Relaxed structures from a DFT study of an O vacancy holding one H in amorphous In-Ga-Zn oxide (In:Ga:Zn = 5:1:3)

They can include metastable forms and reference structures, such as a clean host or a free molecule. Learned potentials proposed many of the starting structures, and made any amorphous part.

A periodic cell (Ga8HIn40O95Zn24, charge +1), relaxed in r2SCAN:
168
Lattice="12.9704 0 0 0 12.9704 0 0 0 12.9704" pbc="T T T"
O 10.697 7.087 0.101
O 10.399 2.802 0.233
O 0.244 4.54 0.31
O 10.522 10.102 0.514
Zn 12.189 11.229 0.452
In 11.041 5.016 0.63
Zn 4.083 4.361 0.876
O 2.941 5.998 0.955
O 11.058 12.824 1.004
O 2.282 0.705 1.103
O 7.528 1.649 1.05
In 1.189 2.7 1.089
In 4.088 7.776 1.11
Zn 4.326 0.727 1.165
In 7.327 4.323 1.185
O 5.869 8.929 1.265
In 2.825 11.111 1.256
O 2.59 9.092 1.542
O 4.762 11.798 1.471
Zn 7.523 7.872 1.644
Zn 9.332 2.189 1.721
O 0.71 11.243 1.756
In 6.565 10.754 1.987
In 0.544 9.042 2.122
Ga 10.175 9.831 2.232
O 7.37 6.136 2.322
O 12.953 1.798 2.618
O 4.863 4.152 2.619
O 10.452 5.38 2.58
O 8.418 9.353 2.642
O 0.521 7.024 2.695
O 8.12 3.434 2.838
O 1.947 3.83 2.833
In 11.439 0.274 2.926
O 4.896 1.318 2.962
Zn 6.925 1.635 2.974
In 2.226 5.919 2.985
O 7.019 12.493 3.035
In 1.449 0.174 3.058
O 4.254 7.053 3.142
O 11.488 8.846 3.092
Zn 5.703 5.732 3.341
O 9.72 1.284 3.411
O 10.384 11.291 3.388
O 2.943 11.761 3.465
In 3.673 2.84 3.732
In 11.706 6.591 3.774
In 4.909 12.367 3.887
In 8.806 5.119 4.004
O 5.579 10.33 4.005
In 8.694 12.391 4.171
O 0.856 9.623 4.336
O 12.815 12.424 4.264
In 0.451 2.993 4.417
O 2.147 1.591 4.471
In 4.825 8.452 4.59
O 12.329 4.73 4.672
In 8.686 8.855 4.714
O 6.759 5.193 4.845
In 11.925 10.43 4.757
O 9.695 6.92 4.904
O 7.312 1.483 5.013
O 6.853 8.054 5.026
Zn 2.236 10.895 5.018
O 2.199 6.188 5.087
In 9.827 1.968 5.528
O 8.093 10.79 5.46
O 4.354 3.468 5.647
In 1.421 8.05 5.606
O 11.955 2.003 5.691
O 12.461 7.209 5.742
O 3.284 9.351 5.67
O 10.042 12.851 5.686
In 6.58 3.334 5.843
O 8.886 3.784 5.797
O 10.344 9.489 5.918
Zn 6.242 10.643 5.971
O 5.223 12.433 5.994
Zn 3.621 5.573 6.221
In 12.89 0.245 6.282
O 1.427 3.628 6.265
O 4.699 7.138 6.392
In 6.755 6.592 6.49
O 1.894 12.194 6.457
In 0.08 5.228 6.574
Zn 10.74 7.647 6.559
Zn 6.838 0.458 6.676
O 12.307 11.23 6.739
Ga 2.989 2.979 6.887
In 9.68 11.261 6.957
Zn 3.752 12.546 7.324
O 6.743 4.763 7.541
O 1.529 8.828 7.542
O 6.709 2.128 7.715
O 5.81 9.891 7.702
O 9.615 1.825 7.788
In 3.791 9.01 7.769
O 3.025 1.47 7.869
Zn 8.38 3.411 7.891
O 3.522 4.513 7.939
In 1.07 10.848 7.946
O 7.898 12.226 7.856
O 1.062 6.257 8.117
O 7.86 7.428 8.091
O 0.078 1.334 8.248
O 11.898 4.509 8.221
O 10.951 7.672 8.429
In 11.414 2.559 8.473
O 3.121 10.873 8.568
O 10.522 11.942 8.689
Zn 5.226 4.628 8.774
Ga 1.688 0.941 9.008
Zn 6.472 8.45 8.958
O 4.913 12.78 9.005
Zn 2.288 5.367 9.149
O 4.666 7.708 9.174
In 0.45 7.976 9.186
In 6.546 11.331 9.243
Zn 5.874 1.46 9.338
O 9.232 4.389 9.323
Zn 7.889 5.854 9.313
H 1.318 12.372 9.278
In 9.145 0.383 9.407
Zn 9.388 8.491 9.444
In 11.002 5.861 9.593
O 0.194 10.074 9.726
O 7.762 9.633 10.109
O 6.256 5.387 10.206
O 7.239 0.182 10.326
O 4.872 2.946 10.263
In 11.508 11.178 10.281
O 10.573 1.85 10.386
In 3.656 11.801 10.417
O 9.224 6.818 10.475
O 2.177 8.42 10.455
O 2.532 0.987 10.708
Ga 3.67 7.407 10.701
O 12.414 7.079 10.755
O 5.263 10.577 10.768
O 2.876 5.692 10.883
O 10.544 9.379 10.93
Ga 6.198 3.909 11.243
O 7.527 2.653 11.325
In 9.401 3.494 11.287
O 11.213 4.625 11.322
O 9.812 12.295 11.301
Ga 3.724 2.179 11.518
Zn 1.358 9.789 11.51
Zn 12.575 3.463 11.696
O 12.614 12.208 11.725
Ga 11.685 8.244 12.014
O 4.735 7.827 12.107
In 6.214 9.338 12.072
In 9.036 10.455 12.061
O 2.432 11.357 12.07
Zn 1.351 0.144 12.187
In 11.181 0.856 12.218
In 7.016 0.601 12.343
O 4.908 1.012 12.342
O 0.209 1.837 12.303
Ga 9.026 6.86 12.27
Zn 1.827 5.347 12.445
O 2.853 3.292 12.729
O 8.037 8.336 12.726
O 8.783 5.08 12.785
O 5.739 4.407 12.914
O 0.048 9.203 12.866
O 7.284 11.232 12.932

A periodic cell (Ga8HIn40O95Zn24, charge +1), relaxed in HSE06:
168
Lattice="12.9704 0 0 0 12.9704 0 0 0 12.9704" pbc="T T T"
O 10.713 7.078 0.089
O 10.406 2.816 0.226
O 0.243 4.539 0.308
O 10.518 10.134 0.541
Zn 12.191 11.241 0.469
In 11.04 5.016 0.629
Zn 4.096 4.364 0.884
O 2.959 6.011 0.967
O 11.099 12.858 1.025
O 2.269 0.713 1.11
O 7.562 1.528 1.073
In 1.19 2.703 1.085
In 4.096 7.793 1.114
Zn 4.308 0.706 1.165
In 7.357 4.41 1.174
O 5.875 8.937 1.254
In 2.812 11.1 1.262
O 2.585 9.087 1.534
O 4.737 11.78 1.462
Zn 7.538 7.907 1.644
Zn 9.32 2.175 1.703
O 0.724 11.218 1.757
In 6.533 10.759 1.98
In 0.546 9.033 2.128
O 7.37 6.17 2.324
Ga 10.189 9.844 2.255
O 0.003 1.81 2.617
O 4.839 4.163 2.641
O 10.474 5.379 2.581
O 0.527 7.022 2.705
O 8.441 9.359 2.663
O 8.126 3.456 2.78
O 1.952 3.84 2.827
In 11.451 0.309 2.946
O 4.872 1.304 2.961
Zn 6.906 1.621 2.956
In 2.237 5.925 2.982
In 1.462 0.19 3.06
O 4.274 7.07 3.138
O 11.509 8.862 3.094
O 7 12.457 3.064
Zn 5.713 5.731 3.344
O 9.717 1.282 3.417
O 10.402 11.31 3.4
O 2.942 11.777 3.47
In 3.673 2.837 3.731
In 11.72 6.58 3.783
In 4.907 12.364 3.9
In 8.829 5.101 3.999
O 5.549 10.319 4.004
In 8.698 12.377 4.146
O 12.832 12.424 4.245
In 0.464 3.015 4.401
O 0.852 9.61 4.362
O 2.143 1.609 4.469
In 4.831 8.438 4.607
O 12.328 4.727 4.692
In 8.691 8.847 4.718
O 6.798 5.19 4.835
In 11.938 10.447 4.759
O 9.702 6.918 4.884
O 7.225 1.513 4.982
Zn 2.249 10.874 5.008
O 2.218 6.212 5.068
O 6.86 8.079 5.066
In 9.874 1.964 5.529
O 8.098 10.784 5.452
O 11.986 1.953 5.604
O 4.344 3.471 5.64
In 1.416 8.04 5.621
O 12.467 7.19 5.749
O 3.289 9.328 5.686
O 9.968 12.866 5.693
In 6.579 3.338 5.829
O 8.908 3.75 5.771
O 10.351 9.508 5.904
Zn 6.247 10.636 5.963
O 5.218 12.423 5.993
Zn 3.625 5.557 6.201
In 12.954 0.259 6.26
O 1.427 3.646 6.257
O 4.718 7.105 6.371
In 6.756 6.577 6.481
Zn 10.752 7.666 6.55
O 1.901 12.178 6.456
In 0.065 5.217 6.593
Zn 6.834 0.466 6.655
O 12.311 11.277 6.726
Ga 2.981 2.982 6.877
In 9.655 11.268 6.94
Zn 3.755 12.547 7.33
O 6.745 4.741 7.51
O 1.52 8.837 7.544
O 6.717 2.125 7.713
O 5.788 9.909 7.705
O 9.652 1.811 7.8
In 3.779 9.044 7.774
O 3.008 1.47 7.852
Zn 8.392 3.388 7.877
O 3.527 4.499 7.937
In 1.049 10.85 7.939
O 7.878 12.226 7.857
O 1.044 6.254 8.129
O 7.814 7.399 8.094
O 0.082 1.366 8.235
O 11.881 4.497 8.227
O 10.893 7.655 8.42
In 11.412 2.559 8.535
O 3.092 10.882 8.58
O 10.462 11.858 8.707
Zn 5.247 4.574 8.755
Zn 6.448 8.456 8.938
Ga 1.684 0.947 9.004
O 4.903 12.772 9.025
Zn 2.307 5.368 9.132
O 4.627 7.738 9.166
In 0.49 7.979 9.205
In 6.543 11.333 9.247
Zn 5.879 1.445 9.329
O 9.224 4.367 9.325
Zn 7.888 5.838 9.311
H 1.296 12.38 9.277
In 9.151 0.358 9.401
Zn 9.367 8.486 9.459
In 10.996 5.868 9.583
O 0.175 10.075 9.71
O 7.736 9.624 10.105
O 6.255 5.353 10.193
O 7.255 0.19 10.329
O 4.887 2.929 10.278
In 11.495 11.16 10.291
O 10.568 1.834 10.403
In 3.653 11.777 10.416
O 9.22 6.803 10.471
O 2.171 8.446 10.475
O 2.521 1.004 10.702
O 12.401 7.094 10.726
Ga 3.662 7.431 10.708
O 5.271 10.591 10.776
O 2.848 5.73 10.877
O 10.529 9.379 10.958
In 9.409 3.496 11.288
Ga 6.199 3.901 11.256
O 11.21 4.624 11.302
O 9.819 12.291 11.31
O 7.541 2.666 11.38
Ga 3.723 2.172 11.522
Zn 1.336 9.811 11.521
Zn 12.562 3.463 11.717
O 12.604 12.196 11.72
Ga 11.692 8.239 12.005
O 4.73 7.855 12.109
In 6.229 9.343 12.065
In 9.046 10.468 12.093
O 2.435 11.368 12.068
Zn 1.343 0.147 12.176
In 11.184 0.846 12.226
In 7.012 0.623 12.33
O 0.199 1.833 12.313
Ga 9.045 6.872 12.26
O 4.916 1.03 12.357
Zn 1.843 5.359 12.464
O 2.862 3.292 12.734
O 8.043 8.33 12.721
O 8.806 5.098 12.78
O 5.76 4.403 12.93
O 0.04 9.193 12.87
O 7.282 11.198 12.935
